Relaxed crystal structures

Cu3FeF6 (R-3), relaxed in r2SCAN+U:
{"group": "R-3", "cell": {"a": 5.333, "c": 17.425}, "sites": [["Fe", "3a", 0, 0, 0], ["Cu", "9d", 0.5, 0, 0.5], ["F", "18f", 0.3093, 0.2708, 0.0675]]}

Li2FeF6 (P42/mnm), relaxed in r2SCAN+U:
{"group": "P4_2/mnm", "cell": {"a": 4.67, "c": 8.617}, "sites": [["Fe", "2a", 0, 0, 0], ["Li", "4e", 0, 0, 0.3467], ["F", "4f", 0.2932, 0.2932, 0], ["F", "8j", 0.3146, 0.3146, 0.347]]}

HgFeF3 (C2/m), relaxed in r2SCAN+U:
{"group": "C2/m", "cell": {"a": 13.832, "b": 5.251, "c": 5.727, "beta": 95.34}, "sites": [["Hg", "4i", 0.0957, 0, 0.2901], ["Fe", "4i", 0.1562, 0, 0.8776], ["F", "4i", 0.2874, 0, 0.9215], ["F", "8j", 0.1046, 0.2447, 0.6782]]}

FeSnF5 (I4), relaxed in r2SCAN+U:
{"group": "I4", "cell": {"a": 5.577, "c": 7.023}, "sites": [["Fe", "2a", 0, 0, 0], ["F", "2a", 0, 0, 0.2724], ["Sn", "2a", 0, 0, 0.566], ["F", "8c", 0.2863, 0.1877, 0.9845]]}

Hg3FeF6 (R32), relaxed in r2SCAN+U:
{"group": "R32", "cell": {"a": 9.416, "c": 14.216}, "sites": [["Fe", "6c", 0, 0, 0.3241], ["Hg", "18f", 0.1803, 0.9516, 0.0849], ["F", "18f", 0.1418, 0.9538, 0.2337], ["F", "18f", 0.1867, 0.1449, 0.3932]]}

FeSnF4 (I4), relaxed in r2SCAN+U:
{"group": "I4", "cell": {"a": 5.334, "c": 8.778}, "sites": [["Fe", "2a", 0, 0, 0], ["Sn", "2a", 0, 0, 0.6234], ["F", "8c", 0.2979, 0.2137, 0.0077]]}

FeSnF5 (I4), relaxed in r2SCAN:
{"group": "I4", "cell": {"a": 5.573, "c": 7.04}, "sites": [["Fe", "2a", 0, 0, 0], ["F", "2a", 0, 0, 0.2708], ["Sn", "2a", 0, 0, 0.5644], ["F", "8c", 0.2849, 0.1881, 0.9824]]}
